Relaxed structures from a DFT study of the aqueous oxidation of the Ge-Si bond of Ge(SiH3)F2-SiH3 (a cluster model of SiGe) by H2O2; 3 further explicit waters, multistep oxidation

They can include metastable forms and fragments. Learned potentials proposed many of the starting structures.

The reactants' complex (2 F, 1 Ge, 14 H, 5 O and 2 Si atoms, singlet), relaxed in B3LYP-D4 in a continuum of water:
24
pbc="F F F"
F -0.17 -1.498 -0.969
Ge 1.571 -0.982 -0.859
F 2.167 -2.339 -1.926
Si 1.932 0.953 -2.255
Si 2.429 -1.589 1.309
O 0.509 0.857 0.74
O -0.146 1.989 0.14
O -1.281 0.087 2.515
O -1.983 0.526 -1.225
O -3.551 0.169 1.008
H 0.644 1.376 -2.847
H 2.538 2.027 -1.439
H 2.872 0.523 -3.319
H 1.3 -1.645 2.265
H 3.084 -2.913 1.191
H 3.411 -0.555 1.709
H -0.149 0.559 1.445
H -2.258 0.751 -2.127
H -1.375 0.725 3.24
H -2.149 0.108 2.034
H -1.429 -0.277 -1.301
H -0.843 1.561 -0.426
H -3.109 0.269 0.133
H -4.014 -0.681 0.963

The products' complex (2 F, 1 Ge, 14 H, 5 O and 2 Si atoms, singlet), relaxed in B3LYP-D4 in a continuum of water:
24
pbc="F F F"
F 0.753 0.483 -2.658
Ge 0.589 -0.521 -1.189
F 2.314 -1.182 -1.476
Si -0.392 -2.7 -1.098
Si 2.671 0.978 0.596
O 1.141 0.442 0.235
O -1.25 0.456 -1.045
O -0.348 -0.365 2.47
O -2.664 -0.327 1.053
O -0.815 3.079 -0.818
H -1.86 -2.594 -0.959
H 0.216 -3.37 0.075
H -0.014 -3.384 -2.355
H 3.314 1.591 -0.59
H 3.522 -0.12 1.114
H 2.506 2.002 1.655
H 0.203 -0.073 1.71
H -1.141 1.446 -0.955
H -1.893 -0.438 1.667
H -0.004 -1.241 2.703
H -1.824 0.16 -0.273
H -3.022 -1.219 0.924
H -1.604 3.644 -0.828
H -0.397 3.254 0.041

An intermediate (2 F, 1 Ge, 14 H, 5 O and 2 Si atoms, singlet), relaxed in B3LYP-D4 in a continuum of water:
24
pbc="F F F"
F -0.186 -0.729 -2.133
Ge 1.116 0.671 -1.754
F 1.65 -0.227 -0.126
Si 2.87 -0.569 -3.058
Si -2.024 2.706 0.212
O 0.491 -0.388 2.936
O 0.684 0.734 2.063
O -1.803 -1.078 -0.229
O -1.698 1.234 0.927
O -0.536 -2.5 1.446
H 2.656 -0.486 -4.536
H 4.245 -0.031 -2.817
H 2.924 -2.025 -2.722
H -2.453 2.447 -1.181
H -0.812 3.555 0.24
H -3.123 3.374 0.95
H 1.333 -0.439 3.426
H 1.092 0.33 1.241
H -1.187 -0.975 -1.027
H -1.317 -1.699 0.448
H -0.846 1.122 1.43
H -1.837 -0.161 0.211
H -1.116 -3.031 2.014
H -0.121 -1.832 2.04
